Relaxed structures from a DFT study of SiBr2N(CH3)2 adsorbed on Si-terminated C49-TiSi2(021) (axes a < c < b)

They can include metastable forms and reference structures, such as a clean host or a free molecule. Learned potentials proposed many of the starting structures, and made any amorphous part.

A slab (Br2C2H6NSi61Ti30), relaxed in rev-vdW-DF2 with the first 50 atoms held:
102
Lattice="11.7086 0 0 -1.6479 11.592 0 0 0 25" pbc="T T F"
Si 1.822 2.099 6
Si 10.859 4.418 6
Si 8.188 6.736 6
Si 5.517 9.055 6
Si 2.845 11.373 6
Si 8.806 2.053 6.371
Si 6.135 4.371 6.371
Si 3.464 6.689 6.371
Si 0.793 9.008 6.371
Si 9.83 11.326 6.371
Ti 7.108 0.096 7.026
Ti 4.437 2.414 7.026
Ti 1.766 4.732 7.026
Ti -0.906 7.051 7.026
Ti 8.132 9.369 7.026
Ti 11.299 2.226 7.299
Ti 8.627 4.544 7.299
Ti 5.956 6.863 7.299
Ti 3.285 9.181 7.299
Ti 0.614 11.499 7.299
Si 9.6 0.269 7.954
Si 6.929 2.587 7.954
Si 4.258 4.906 7.954
Si 1.586 7.224 7.954
Si -1.085 9.543 7.954
Si 4.876 0.222 8.325
Si 2.205 2.541 8.325
Si -0.466 4.859 8.325
Si 8.571 7.177 8.325
Si 5.9 9.496 8.325
Si 0.732 0.844 9.162
Si 9.77 3.162 9.162
Si 7.098 5.481 9.162
Si 4.427 7.799 9.162
Si 1.756 10.117 9.162
Si 7.717 0.797 9.533
Si 5.045 3.115 9.533
Si 2.374 5.434 9.533
Si -0.297 7.752 9.533
Si 8.74 10.07 9.533
Ti 3.347 1.158 10.188
Ti 0.676 3.477 10.188
Ti 9.713 5.795 10.188
Ti 7.042 8.114 10.188
Ti 4.371 10.432 10.188
Ti 10.209 0.97 10.46
Ti 7.538 3.289 10.46
Ti 4.866 5.607 10.46
Ti 2.195 7.926 10.46
Ti -0.476 10.244 10.46
Si 5.852 1.343 11.13
Si 3.154 3.651 11.125
Si 0.499 5.971 11.13
Si 9.534 8.292 11.127
Si 6.874 10.608 11.122
Si 1.111 1.297 11.485
Si 10.168 3.638 11.498
Si 7.507 5.954 11.509
Si 4.838 8.258 11.503
Si 2.139 10.539 11.489
Si 8.698 1.94 12.321
Si 6.046 4.255 12.326
Si 3.368 6.565 12.33
Si 0.671 8.862 12.317
Si 9.713 11.208 12.322
Si 3.938 1.848 12.801
Si 10.273 6.477 12.777
Si 7.62 8.779 12.796
Si 4.994 11.079 12.797
Si 1.233 4.162 12.857
Ti 11.219 2.178 13.309
Ti 8.578 4.487 13.343
Ti 5.908 6.817 13.338
Ti 3.252 9.068 13.344
Ti 0.534 11.427 13.303
Ti 6.468 2.049 13.615
Ti 3.799 4.345 13.554
Ti 1.104 6.685 13.601
Ti 10.144 9.01 13.604
Ti 7.486 11.317 13.601
Si 3.001 11.524 14.123
Si 1.983 2.302 14.304
Si -0.617 4.803 14.335
Si 8.493 7.098 14.365
Si 5.844 9.385 14.37
Si 8.929 2.14 14.632
Si 6.256 4.549 14.642
Si 0.859 9.094 14.637
Si 9.912 11.439 14.64
Si 3.548 6.74 14.659
Si 3.803 3.604 15.848
Br 5.582 1.096 16.031
N 2.285 2.525 16.267
H 1.283 4.413 16.403
H 2.91 0.503 16.534
H 0.283 2.991 16.818
C 1.287 3.434 16.905
C 2.333 1.271 17.06
H 1.307 0.9 17.205
Br 4.571 4.142 17.917
H 2.789 1.481 18.04
H 1.551 3.568 17.965

A slab (Br2C2H6NSi61Ti30), relaxed in rev-vdW-DF2 with the first 50 atoms held:
102
Lattice="11.7086 0 0 -1.6479 11.592 0 0 0 25" pbc="T T F"
Si 1.822 2.099 6
Si 10.859 4.418 6
Si 8.188 6.736 6
Si 5.517 9.055 6
Si 2.845 11.373 6
Si 8.806 2.053 6.371
Si 6.135 4.371 6.371
Si 3.464 6.689 6.371
Si 0.793 9.008 6.371
Si 9.83 11.326 6.371
Ti 7.108 0.096 7.026
Ti 4.437 2.414 7.026
Ti 1.766 4.732 7.026
Ti -0.906 7.051 7.026
Ti 8.132 9.369 7.026
Ti 11.299 2.226 7.299
Ti 8.627 4.544 7.299
Ti 5.956 6.863 7.299
Ti 3.285 9.181 7.299
Ti 0.614 11.499 7.299
Si 9.6 0.269 7.954
Si 6.929 2.587 7.954
Si 4.258 4.906 7.954
Si 1.586 7.224 7.954
Si -1.085 9.543 7.954
Si 4.876 0.222 8.325
Si 2.205 2.541 8.325
Si -0.466 4.859 8.325
Si 8.571 7.177 8.325
Si 5.9 9.496 8.325
Si 0.732 0.844 9.162
Si 9.77 3.162 9.162
Si 7.098 5.481 9.162
Si 4.427 7.799 9.162
Si 1.756 10.117 9.162
Si 7.717 0.797 9.533
Si 5.045 3.115 9.533
Si 2.374 5.434 9.533
Si -0.297 7.752 9.533
Si 8.74 10.07 9.533
Ti 3.347 1.158 10.188
Ti 0.676 3.477 10.188
Ti 9.713 5.795 10.188
Ti 7.042 8.114 10.188
Ti 4.371 10.432 10.188
Ti 10.209 0.97 10.46
Ti 7.538 3.289 10.46
Ti 4.866 5.607 10.46
Ti 2.195 7.926 10.46
Ti -0.476 10.244 10.46
Si 5.84 1.343 11.122
Si 3.173 3.651 11.127
Si 0.499 5.972 11.13
Si 9.537 8.273 11.125
Si 6.872 10.62 11.13
Si 1.143 1.315 11.509
Si 10.184 3.623 11.498
Si 7.494 5.92 11.485
Si 4.791 8.238 11.489
Si 2.153 10.589 11.503
Si 8.711 1.929 12.321
Si 6.035 4.239 12.322
Si 3.337 6.549 12.317
Si 0.683 8.895 12.331
Si 9.728 11.222 12.326
Si 3.924 1.825 12.796
Si 1.272 4.126 12.777
Si 7.641 8.797 12.802
Si 4.924 11.14 12.796
Si 10.313 6.443 12.856
Ti 11.249 2.169 13.343
Ti 8.592 4.459 13.308
Ti 5.896 6.774 13.305
Ti 3.178 9.133 13.344
Ti 0.575 11.446 13.338
Ti 6.456 2.049 13.601
Ti 3.798 4.356 13.604
Ti 1.121 6.671 13.602
Ti 10.133 9.009 13.553
Ti 7.484 11.329 13.616
Si 5.644 9.231 14.124
Si -0.501 4.701 14.334
Si 8.367 6.925 14.305
Si 4.775 0.151 14.37
Si 2.137 2.452 14.364
Si 8.876 2.187 14.632
Si 6.236 4.468 14.64
Si 3.54 6.767 14.637
Si 9.988 11.469 14.643
Si 0.831 9.1 14.66
Si 9.408 8.905 15.848
Br 6.659 10.326 16.029
N 8.547 7.254 16.268
H 10.556 6.524 16.412
H 6.458 7.588 16.529
H 9.286 5.334 16.815
C 9.584 6.39 16.909
C 7.298 7.131 17.061
H 7.074 6.064 17.215
Br 9.829 9.741 17.917
H 9.675 6.666 17.97
H 7.44 7.62 18.037

A slab (Br2C2H6NSi61Ti30), relaxed in rev-vdW-DF2 with the first 50 atoms held:
102
Lattice="11.7086 0 0 -1.6479 11.592 0 0 0 25" pbc="T T F"
Si 1.822 2.099 6
Si 10.859 4.418 6
Si 8.188 6.736 6
Si 5.517 9.055 6
Si 2.845 11.373 6
Si 8.806 2.053 6.371
Si 6.135 4.371 6.371
Si 3.464 6.689 6.371
Si 0.793 9.008 6.371
Si 9.83 11.326 6.371
Ti 7.108 0.096 7.026
Ti 4.437 2.414 7.026
Ti 1.766 4.732 7.026
Ti -0.906 7.051 7.026
Ti 8.132 9.369 7.026
Ti 11.299 2.226 7.299
Ti 8.627 4.544 7.299
Ti 5.956 6.863 7.299
Ti 3.285 9.181 7.299
Ti 0.614 11.499 7.299
Si 9.6 0.269 7.954
Si 6.929 2.587 7.954
Si 4.258 4.906 7.954
Si 1.586 7.224 7.954
Si -1.085 9.543 7.954
Si 4.876 0.222 8.325
Si 2.205 2.541 8.325
Si -0.466 4.859 8.325
Si 8.571 7.177 8.325
Si 5.9 9.496 8.325
Si 0.732 0.844 9.162
Si 9.77 3.162 9.162
Si 7.098 5.481 9.162
Si 4.427 7.799 9.162
Si 1.756 10.117 9.162
Si 7.717 0.797 9.533
Si 5.045 3.115 9.533
Si 2.374 5.434 9.533
Si -0.297 7.752 9.533
Si 8.74 10.07 9.533
Ti 3.347 1.158 10.188
Ti 0.676 3.477 10.188
Ti 9.713 5.795 10.188
Ti 7.042 8.114 10.188
Ti 4.371 10.432 10.188
Ti 10.209 0.97 10.46
Ti 7.538 3.289 10.46
Ti 4.866 5.607 10.46
Ti 2.195 7.926 10.46
Ti -0.476 10.244 10.46
Si 5.842 1.334 11.133
Si 3.181 3.652 11.133
Si 0.497 5.975 11.138
Si 9.54 8.28 11.14
Si 6.858 10.62 11.126
Si 1.145 1.327 11.518
Si 10.174 3.648 11.532
Si 7.524 5.941 11.533
Si 4.844 8.275 11.517
Si 2.17 10.595 11.515
Si 8.704 1.947 12.31
Si 6.048 4.254 12.318
Si 3.374 6.578 12.328
Si 0.695 8.897 12.322
Si 9.737 11.222 12.329
Si 3.92 1.818 12.815
Si 1.273 4.142 12.786
Si 10.303 6.451 12.844
Si 7.604 8.808 12.756
Si 4.942 11.091 12.821
Ti 11.252 2.178 13.345
Ti 5.918 6.809 13.337
Ti 3.23 9.123 13.336
Ti 0.562 11.439 13.332
Ti 8.596 4.479 13.468
Ti 6.445 2.054 13.586
Ti 3.826 4.358 13.614
Ti 1.125 6.679 13.618
Ti 10.145 9.004 13.614
Ti 7.475 11.332 13.608
Si 8.428 7.138 14.307
Si 4.792 0.122 14.36
Si 2.117 2.463 14.363
Si -0.481 4.728 14.38
Si 5.826 9.382 14.354
Si 3.55 6.779 14.645
Si 0.864 9.097 14.634
Si 9.907 11.419 14.645
Si 8.869 2.104 14.652
Si 6.181 4.417 14.73
Si 8.645 4.672 16.058
N 6.786 4.634 16.601
H 6.55 6.753 16.667
H 6.643 2.523 16.897
C 6.252 5.866 17.239
H 5.152 5.804 17.255
Br 9.542 2.916 17.37
H 5.216 3.468 17.407
C 6.318 3.454 17.379
Br 9.484 6.367 17.39
H 6.636 5.952 18.265
H 6.721 3.494 18.401

A slab (Br2C2H6NSi61Ti30), relaxed in rev-vdW-DF2 with the first 50 atoms held:
102
Lattice="11.7086 0 0 -1.6479 11.592 0 0 0 25" pbc="T T F"
Si 1.822 2.099 6
Si 10.859 4.418 6
Si 8.188 6.736 6
Si 5.517 9.055 6
Si 2.845 11.373 6
Si 8.806 2.053 6.371
Si 6.135 4.371 6.371
Si 3.464 6.689 6.371
Si 0.793 9.008 6.371
Si 9.83 11.326 6.371
Ti 7.108 0.096 7.026
Ti 4.437 2.414 7.026
Ti 1.766 4.732 7.026
Ti -0.906 7.051 7.026
Ti 8.132 9.369 7.026
Ti 11.299 2.226 7.299
Ti 8.627 4.544 7.299
Ti 5.956 6.863 7.299
Ti 3.285 9.181 7.299
Ti 0.614 11.499 7.299
Si 9.6 0.269 7.954
Si 6.929 2.587 7.954
Si 4.258 4.906 7.954
Si 1.586 7.224 7.954
Si -1.085 9.543 7.954
Si 4.876 0.222 8.325
Si 2.205 2.541 8.325
Si -0.466 4.859 8.325
Si 8.571 7.177 8.325
Si 5.9 9.496 8.325
Si 0.732 0.844 9.162
Si 9.77 3.162 9.162
Si 7.098 5.481 9.162
Si 4.427 7.799 9.162
Si 1.756 10.117 9.162
Si 7.717 0.797 9.533
Si 5.045 3.115 9.533
Si 2.374 5.434 9.533
Si -0.297 7.752 9.533
Si 8.74 10.07 9.533
Ti 3.347 1.158 10.188
Ti 0.676 3.477 10.188
Ti 9.713 5.795 10.188
Ti 7.042 8.114 10.188
Ti 4.371 10.432 10.188
Ti 10.209 0.97 10.46
Ti 7.538 3.289 10.46
Ti 4.866 5.607 10.46
Ti 2.195 7.926 10.46
Ti -0.476 10.244 10.46
Si 3.173 3.656 11.126
Si 0.493 5.979 11.124
Si 9.537 8.287 11.127
Si 6.876 10.61 11.132
Si 5.833 1.331 11.155
Si 1.152 1.315 11.523
Si 10.19 3.642 11.514
Si 7.519 5.963 11.511
Si 4.836 8.276 11.509
Si 2.133 10.57 11.502
Si 8.723 1.946 12.318
Si 6.044 4.272 12.311
Si 3.371 6.58 12.324
Si 0.684 8.887 12.303
Si 9.751 11.226 12.351
Si 3.926 1.868 12.839
Si 1.251 4.168 12.763
Si 10.291 6.455 12.807
Si 7.626 8.773 12.798
Si 5.002 11.091 12.834
Ti 11.262 2.182 13.345
Ti 8.584 4.496 13.333
Ti 5.911 6.81 13.326
Ti 3.232 9.118 13.329
Ti 0.555 11.453 13.463
Ti 6.487 2.075 13.564
Ti 3.785 4.374 13.599
Ti 1.12 6.695 13.601
Ti 10.148 8.986 13.574
Ti 7.493 11.32 13.626
Si 4.74 0.047 14.264
Si 2.073 2.506 14.351
Si -0.525 4.757 14.352
Si 8.489 7.073 14.352
Si 5.838 9.367 14.354
Si 8.891 2.157 14.632
Si 6.222 4.482 14.618
Si 3.544 6.793 14.642
Si 0.822 9.052 14.646
Si 9.903 11.403 14.686
Si 2.55 0.029 16.001
N 4.496 0.21 16.197
H 4.401 2.344 16.226
H 6.019 1.643 16.558
H 3.324 9.751 16.555
C 4.935 1.53 16.731
H 4.668 10.903 16.805
C 3.586 10.743 16.94
Br 0.53 9.745 17.415
Br 1.741 1.552 17.542
H 4.73 1.577 17.811
H 3.329 10.801 18.008

A slab (Br2C2H6NSi61Ti30), relaxed in rev-vdW-DF2 with the first 50 atoms held:
102
Lattice="11.7086 0 0 -1.6479 11.592 0 0 0 25" pbc="T T F"
Si 1.822 2.099 6
Si 10.859 4.418 6
Si 8.188 6.736 6
Si 5.517 9.055 6
Si 2.845 11.373 6
Si 8.806 2.053 6.371
Si 6.135 4.371 6.371
Si 3.464 6.689 6.371
Si 0.793 9.008 6.371
Si 9.83 11.326 6.371
Ti 7.108 0.096 7.026
Ti 4.437 2.414 7.026
Ti 1.766 4.732 7.026
Ti -0.906 7.051 7.026
Ti 8.132 9.369 7.026
Ti 11.299 2.226 7.299
Ti 8.627 4.544 7.299
Ti 5.956 6.863 7.299
Ti 3.285 9.181 7.299
Ti 0.614 11.499 7.299
Si 9.6 0.269 7.954
Si 6.929 2.587 7.954
Si 4.258 4.906 7.954
Si 1.586 7.224 7.954
Si -1.085 9.543 7.954
Si 4.876 0.222 8.325
Si 2.205 2.541 8.325
Si -0.466 4.859 8.325
Si 8.571 7.177 8.325
Si 5.9 9.496 8.325
Si 0.732 0.844 9.162
Si 9.77 3.162 9.162
Si 7.098 5.481 9.162
Si 4.427 7.799 9.162
Si 1.756 10.117 9.162
Si 7.717 0.797 9.533
Si 5.045 3.115 9.533
Si 2.374 5.434 9.533
Si -0.297 7.752 9.533
Si 8.74 10.07 9.533
Ti 3.347 1.158 10.188
Ti 0.676 3.477 10.188
Ti 9.713 5.795 10.188
Ti 7.042 8.114 10.188
Ti 4.371 10.432 10.188
Ti 10.209 0.97 10.46
Ti 7.538 3.289 10.46
Ti 4.866 5.607 10.46
Ti 2.195 7.926 10.46
Ti -0.476 10.244 10.46
Si 5.838 1.345 11.146
Si 3.176 3.651 11.137
Si 0.5 5.971 11.132
Si 9.536 8.292 11.134
Si 6.872 10.611 11.139
Si 1.138 1.318 11.503
Si 10.188 3.645 11.508
Si 7.511 5.952 11.505
Si 4.818 8.233 11.475
Si 2.129 10.566 11.482
Si 8.717 1.95 12.305
Si 6.043 4.256 12.317
Si 3.36 6.548 12.312
Si 0.669 8.88 12.313
Si 9.725 11.219 12.32
Si 1.26 4.144 12.814
Si 10.293 6.466 12.812
Si 7.668 8.781 12.818
Si 4.965 11.121 12.823
Si 3.924 1.853 12.865
Ti 11.26 2.181 13.33
Ti 8.591 4.501 13.332
Ti 5.916 6.808 13.331
Ti 3.207 9.079 13.252
Ti 0.545 11.453 13.331
Ti 6.49 2.071 13.58
Ti 3.801 4.368 13.613
Ti 1.126 6.685 13.611
Ti 10.154 9.011 13.612
Ti 7.492 11.343 13.587
Si 5.679 9.296 14.243
Si 3.019 11.497 14.228
Si 2.105 2.453 14.378
Si -0.54 4.773 14.359
Si 8.492 7.081 14.369
Si 8.931 2.171 14.608
Si 6.23 4.505 14.623
Si 3.564 6.801 14.628
Si 0.889 9.104 14.623
Si 9.913 11.43 14.638
H 6.622 1.56 15.871
N 3.584 11.54 16.144
H 4.889 2.04 16.178
Si 4.966 10.197 16.267
C 5.695 1.338 16.438
H 3.298 0.454 16.845
H 1.991 10.29 16.843
C 2.415 11.279 17.043
H 5.958 1.449 17.502
Br 6.566 11.178 17.545
Br 4.168 8.585 17.64
H 2.742 11.332 18.092
